Relaxed surfaces of Zn3Ga24N27H2 (R3m)

Miller indices refer to the conventional cell with roughly a = 9.6 Å, c = 23.6 Å. A slab's termination, or an adsorbate's site, needn't be the most stable one. Unless it was free, the lattice is the bulk crystal's, which may come from another functional.

A (11-20) slab (72 Ga, 6 H, 81 N and 9 Zn atoms), relaxed in r2SCAN with the first 56 atoms held:
168
Lattice="9.5883 0 0 -0.0575 13.5802 0 0 0 26.7836" pbc="T T F"
Ga 1.646 2.161 11.779
Zn 7.855 2.174 11.779
Ga 4.796 2.288 11.779
N 3.175 3.381 11.779
N 6.348 3.438 11.779
N 0.231 3.569 11.779
H 1.069 4.165 11.779
Ga 1.567 6.804 11.779
Zn 4.753 6.782 11.779
Ga 7.949 6.811 11.779
N 3.107 7.948 11.779
N 9.553 7.926 11.779
N 6.4 7.951 11.779
Zn 1.422 11.225 11.779
Ga 4.815 11.22 11.779
Ga 7.962 11.326 11.779
N 6.348 12.443 11.779
N 9.511 12.495 11.779
N 3.407 12.636 11.779
H 4.246 13.231 11.779
Ga 6.416 0.008 13.393
N 1.576 1.125 13.4
N 4.79 1.138 13.389
N 8.001 1.11 13.427
Ga 3.185 4.525 13.392
Ga 6.342 4.52 13.377
N 4.761 5.619 13.428
N 1.561 5.654 13.388
N 7.944 5.659 13.368
Ga 3.14 9.029 13.373
Ga 6.362 9.044 13.36
Ga -0.022 9.068 13.378
N 1.576 10.168 13.427
N 4.747 10.16 13.377
N 7.949 10.184 13.377
Ga 9.508 13.561 13.394
Ga 3.162 0.048 13.484
Ga 9.526 4.567 13.482
N 6.399 3.378 14.939
Ga 7.927 6.839 14.881
N 3.178 7.9 14.939
Ga 4.703 11.357 14.883
N 9.526 12.409 14.938
Ga 7.962 2.239 14.992
Ga 1.597 2.254 15.005
Ga 4.801 2.278 14.988
N 3.184 3.394 14.988
N 9.57 3.37 14.989
Ga 1.593 6.798 14.972
Ga 4.743 6.771 14.972
N -0.033 7.928 14.976
N 6.341 7.916 14.966
Ga 1.519 11.31 14.988
Ga 7.951 11.315 14.973
N 3.121 12.449 14.998
N 6.327 12.444 14.978
H 8.075 6.22 6.165
H 4.859 10.737 6.183
N 1.525 10.207 6.936
N 1.627 1.111 6.996
N 4.79 1.136 6.964
N 7.942 1.073 6.999
N 8.025 5.625 6.99
N 1.578 5.666 6.958
N 4.74 5.675 6.957
N 4.802 10.145 7.008
N 7.943 10.189 6.964
Zn -0.002 0.214 7.153
Ga 3.209 0.244 7.178
Ga 6.354 0.219 7.217
Ga 0.059 4.7 7.214
Zn 6.315 4.676 7.174
Ga 3.175 4.761 7.199
Zn 3.09 9.195 7.178
Ga -0.037 9.31 7.207
Ga 6.422 9.237 7.265
Ga 7.95 2.242 8.536
Ga 1.585 2.267 8.527
Ga 4.794 2.305 8.537
Ga 1.583 6.827 8.547
Ga 4.74 6.773 8.545
Ga 1.538 11.322 8.505
Ga 7.952 11.358 8.545
N 3.145 12.429 8.534
N 3.169 3.388 8.563
N 6.392 3.36 8.608
N 9.552 3.369 8.551
Ga 7.958 6.826 8.596
N 3.174 7.885 8.614
N 6.349 7.896 8.58
N 9.549 7.92 8.561
Ga 4.735 11.34 8.609
N -0.045 12.431 8.602
N 6.327 12.427 8.575
Ga 3.162 0.043 10.086
N 7.999 1.111 10.125
Ga 9.518 4.574 10.108
N 4.761 5.623 10.12
N 1.575 10.181 10.111
Ga 6.408 0.018 10.195
N 1.576 1.13 10.157
N 4.784 1.144 10.164
Ga 3.182 4.54 10.193
Ga 6.336 4.515 10.187
N 1.553 5.663 10.163
N 7.941 5.671 10.157
Ga 3.138 9.025 10.193
Ga 6.373 9.047 10.226
Ga -0.021 9.077 10.201
N 4.757 10.163 10.157
N 7.955 10.203 10.166
Ga 9.508 13.568 10.186
Ga 3.182 0.022 16.583
Ga 6.39 0.026 16.562
N 4.784 1.137 16.579
N 1.637 1.167 16.582
N 7.932 1.165 16.592
Ga 0.043 4.445 16.575
Zn 6.251 4.446 16.574
Ga 3.196 4.55 16.559
N 1.58 5.661 16.583
N 4.743 5.716 16.596
N 8.211 5.849 16.589
H 9.03 6.467 16.635
Zn 3.035 8.972 16.579
Ga 6.408 8.968 16.566
Ga -0.027 9.092 16.565
N 1.523 10.243 16.605
N 7.94 10.181 16.587
N 4.979 10.362 16.59
H 5.796 10.983 16.644
Zn 9.521 13.573 16.568
Ga 1.6 2.262 18.196
Ga 4.786 2.273 18.217
Ga 7.973 2.254 18.207
N 6.388 3.343 18.245
N -0.014 3.359 18.186
N 3.191 3.387 18.179
Ga 1.574 6.795 18.247
Ga 4.743 6.783 18.228
N -0.034 7.918 18.211
N 6.335 7.904 18.215
Ga 1.525 11.338 18.23
Ga 7.94 11.337 18.243
N 6.328 12.445 18.209
N 3.113 12.46 18.211
N 3.164 7.873 18.263
N 9.52 12.399 18.263
Ga 7.932 6.856 18.383
Ga 4.693 11.405 18.374
Ga -0.001 0.206 19.544
Ga 9.561 4.716 19.55
Ga 6.395 0.246 19.565
Ga 3.173 0.252 19.576
Ga 3.169 4.729 19.555
Ga 6.364 4.701 19.554
Ga 3.134 9.247 19.557
Ga 6.32 9.291 19.566
Ga 9.547 9.298 19.571
N 1.579 1.137 19.774
N 4.783 1.111 19.782
N 7.998 1.112 19.781
N 1.563 5.607 19.782
N 4.774 5.607 19.777
N 7.961 5.601 19.808
N 7.926 10.146 19.787
N 1.559 10.168 19.79
N 4.721 10.162 19.812

A (10-14) slab (72 Ga, 6 H, 81 N and 9 Zn atoms), relaxed in r2SCAN with the first 75 atoms held:
168
Lattice="9.6171 0 0 0 13.5803 0 0 0 27.94" pbc="T T F"
N 0 1.113 11.212
Ga 4.809 2.114 11.196
Ga 1.582 2.207 11.245
Ga 8.035 2.207 11.245
N 0 5.606 11.244
Ga 1.615 6.751 11.229
Ga 8.002 6.751 11.229
N 3.16 10.12 11.232
N 6.457 10.12 11.232
N 3.187 1.078 11.27
N 6.43 1.078 11.27
N 3.199 5.607 11.266
N 6.418 5.607 11.266
Ga 4.809 6.756 11.255
N 0 10.181 11.283
Ga 1.599 11.262 11.284
Ga 8.018 11.262 11.284
Zn 4.809 11.179 11.382
H 4.809 4.119 11.764
N 4.809 3.527 12.605
Ga 0 4.389 12.782
Ga 0 9.038 12.84
Ga 3.209 9.027 12.834
Ga 6.408 9.027 12.834
N 1.598 3.329 12.855
N 8.019 3.329 12.855
Ga 3.105 4.527 12.894
Ga 6.512 4.527 12.894
N 1.611 7.887 12.85
N 4.809 7.885 12.853
N 8.006 7.887 12.85
N 1.649 12.369 12.86
N 7.968 12.369 12.86
N 4.809 12.455 12.876
Zn 0 13.531 12.863
Ga 3.193 13.521 12.873
Ga 6.424 13.521 12.873
H 0 6.403 13.343
N 0 5.811 14.184
N 3.16 1.076 14.434
N 6.457 1.076 14.434
N 3.21 10.15 14.447
N 6.407 10.15 14.447
Ga 1.614 11.281 14.441
Ga 4.809 11.292 14.429
Ga 8.003 11.281 14.441
N 0 1.124 14.505
Ga 1.595 2.205 14.467
Ga 8.022 2.205 14.467
N 3.219 5.625 14.471
N 6.398 5.625 14.471
Ga 1.706 6.805 14.483
Ga 4.809 6.777 14.462
Ga 7.911 6.805 14.483
N 0 10.138 14.455
Zn 4.809 2.141 14.575
N 1.648 3.35 16.026
N 7.969 3.35 16.026
N 4.809 7.924 16.006
Ga 0 8.924 15.99
Ga 3.227 9.017 16.039
Ga 6.39 9.017 16.039
N 4.809 12.416 16.038
Ga 0 13.567 16.049
Ga 3.194 13.561 16.024
Ga 6.423 13.561 16.024
N 4.809 3.411 16.077
Ga 3.21 4.493 16.078
Ga 6.407 4.493 16.078
N 1.621 7.889 16.064
N 7.996 7.889 16.064
N 1.609 12.417 16.06
N 8.008 12.417 16.06
Zn 0 4.409 16.176
H 0 10.93 16.558
H 0 9.742 7.127
N 0 10.354 7.938
N 0 1.134 8.027
N 3.19 1.195 8.043
N 6.427 1.195 8.043
N 0 5.602 8.018
N 3.168 5.633 8.075
N 6.449 5.633 8.075
N 3.175 10.097 8.053
N 6.442 10.097 8.053
Zn 4.809 6.509 8.234
H 4.809 13.124 8.197
Ga 1.578 2.067 8.252
Ga 4.809 2.079 8.257
Ga 8.039 2.067 8.252
Ga 1.58 6.505 8.273
Ga 8.037 6.505 8.273
Ga 4.809 10.888 8.256
Ga 1.673 11.113 8.308
Ga 7.944 11.113 8.308
N 4.809 12.649 9.116
Ga 3.135 0.021 9.607
Ga 6.482 0.021 9.607
N 4.809 3.386 9.65
Ga 0 4.484 9.612
Ga 3.194 4.493 9.618
Ga 6.423 4.493 9.618
N 1.627 7.852 9.619
N 7.99 7.852 9.619
Ga 3.191 8.945 9.648
Ga 6.426 8.945 9.648
N 1.592 12.439 9.644
N 8.025 12.439 9.644
Ga 0 13.576 9.623
N 1.6 3.386 9.652
N 8.017 3.386 9.652
N 4.809 7.89 9.676
Zn 0 8.968 9.696
N 0 10.342 17.39
N 3.192 1.109 17.639
N 6.425 1.109 17.639
Ga 1.605 2.239 17.598
Ga 4.809 2.248 17.609
Ga 8.012 2.239 17.598
Ga 4.809 11.198 17.604
N 0 1.104 17.651
N 3.154 5.598 17.651
N 6.463 5.598 17.651
N 0 5.677 17.674
Ga 1.606 6.751 17.667
Zn 4.809 6.763 17.651
Ga 8.011 6.751 17.667
N 3.209 10.12 17.668
N 6.409 10.12 17.668
Ga 1.703 11.321 17.671
Ga 7.914 11.321 17.671
H 4.809 13.257 18.069
N 4.809 12.667 18.906
N 1.593 3.377 19.231
N 4.809 3.373 19.238
N 8.024 3.377 19.231
Ga 3.205 4.477 19.244
Ga 6.412 4.477 19.244
Ga 3.147 0.01 19.326
Ga 6.47 0.01 19.326
Ga 0 4.495 19.252
N 1.636 7.872 19.287
N 7.981 7.872 19.287
Ga 3.192 8.994 19.319
Ga 6.425 8.994 19.319
N 1.596 12.45 19.268
N 8.021 12.45 19.268
Ga 0 13.568 19.27
N 4.809 7.963 19.362
Zn 0 8.855 19.717
Ga 1.591 2.049 20.612
Ga 4.809 2.037 20.61
Ga 8.026 2.049 20.612
Ga 1.618 6.485 20.619
Ga 4.809 6.519 20.588
Ga 7.999 6.485 20.619
Ga 1.564 11.139 20.677
Ga 8.053 11.139 20.677
N 0 1.135 20.835
N 0 5.618 20.849
N 3.221 5.599 20.83
N 6.396 5.599 20.83
N 3.197 1.16 20.859
N 6.42 1.16 20.859
N 3.093 10.175 20.854
N 6.525 10.175 20.854
N 0 10.289 21.03
Zn 4.809 10.509 21.209

A (0001) slab (48 Ga, 4 H, 54 N and 6 Zn atoms), relaxed in r2SCAN with the first 38 atoms held:
112
Lattice="9.6171 0 0 -4.8085 8.3286 0 0 0 27.623" pbc="T T F"
N 4.809 0.873 12.2
N 1.648 0.952 12.206
N 7.969 0.952 12.206
N 0 3.648 12.169
N 3.16 3.728 12.2
N 6.457 3.728 12.2
N 4.809 6.425 12.206
N -1.649 6.505 12.169
N 1.649 6.505 12.169
Zn 0 0 12.693
Zn 4.809 2.776 12.696
Ga -1.595 2.786 12.821
Ga 1.595 2.786 12.821
Ga -3.193 5.555 12.821
Zn 0 5.552 12.836
Ga 3.193 5.555 12.821
Ga -1.599 8.317 12.821
Ga 1.599 8.317 12.821
N -1.598 2.795 14.787
N 1.598 2.795 14.787
N -3.187 5.547 14.787
N 3.187 5.547 14.787
N -1.589 8.315 14.787
N 1.589 8.315 14.787
N 0 5.552 14.855
N 0 0 15.129
N 4.809 2.776 15.105
Ga 3.105 1.793 15.444
Ga 6.512 1.793 15.444
Ga 4.809 4.744 15.444
Ga 0 1.97 15.456
Ga -1.582 4.639 15.458
Ga 1.582 4.639 15.458
Ga -3.103 7.344 15.456
Ga 3.103 7.344 15.456
Ga 0 7.379 15.458
H 4.809 2.776 16.134
H 0 0 16.157
N -1.589 2.768 7.152
N 1.589 2.768 7.152
N -3.206 5.568 7.152
N 3.206 5.568 7.152
N -1.617 8.321 7.152
N 1.617 8.321 7.152
N 0 0 7.257
N 4.809 2.776 7.414
N 0 5.552 7.397
Ga -1.674 4.586 7.542
Ga 1.674 4.586 7.542
Ga 0 7.485 7.542
Ga 3.13 1.807 7.565
Ga 6.487 1.807 7.565
Ga 0 1.86 7.586
Ga 4.809 4.714 7.565
Ga -3.198 7.399 7.586
Ga 3.198 7.399 7.586
H 4.809 2.776 8.435
H 0 5.552 8.418
N 0 1.841 9.635
N 3.201 1.848 9.634
N 6.416 1.848 9.634
N -1.607 4.625 9.614
N 1.607 4.625 9.614
N 4.809 4.632 9.634
N -3.214 7.408 9.635
N 0 7.408 9.614
N 3.214 7.408 9.635
Ga 1.61 0.929 10.245
Ga 4.809 0.909 10.244
Ga 8.007 0.929 10.245
Ga 0 3.693 10.231
Ga 3.191 3.71 10.244
Ga 6.426 3.71 10.244
Ga -1.611 6.482 10.231
Ga 1.611 6.482 10.231
Ga 4.809 6.47 10.245
N 3.2 1.848 17.447
N 6.417 1.848 17.447
N 4.809 4.634 17.447
N 0 1.861 17.461
N -1.601 4.628 17.462
N 1.601 4.628 17.462
N -3.197 7.398 17.461
N 0 7.401 17.462
N 3.197 7.398 17.461
Ga 1.611 0.93 18.082
Ga 4.809 0.91 18.064
Ga 8.006 0.93 18.082
Ga 0 3.707 18.08
Ga 3.193 3.709 18.064
Ga 6.425 3.709 18.064
Ga -1.598 6.475 18.08
Ga 1.598 6.475 18.08
Ga 4.809 6.468 18.082
N 4.809 0.874 20.075
N 1.648 0.951 20.087
N 7.969 0.951 20.087
N 0 3.65 20.097
N 3.161 3.727 20.075
N 6.456 3.727 20.075
N 4.809 6.426 20.087
N -1.648 6.504 20.097
N 1.648 6.504 20.097
Zn 0 0 20.47
Zn 4.809 2.776 20.455
Zn 0 5.552 20.479
Ga 3.209 0.002 20.611
Ga 6.408 0.002 20.611
Ga 1.606 2.778 20.611
Ga 8.011 2.778 20.611
Ga 3.206 5.549 20.611
Ga 6.411 5.549 20.611
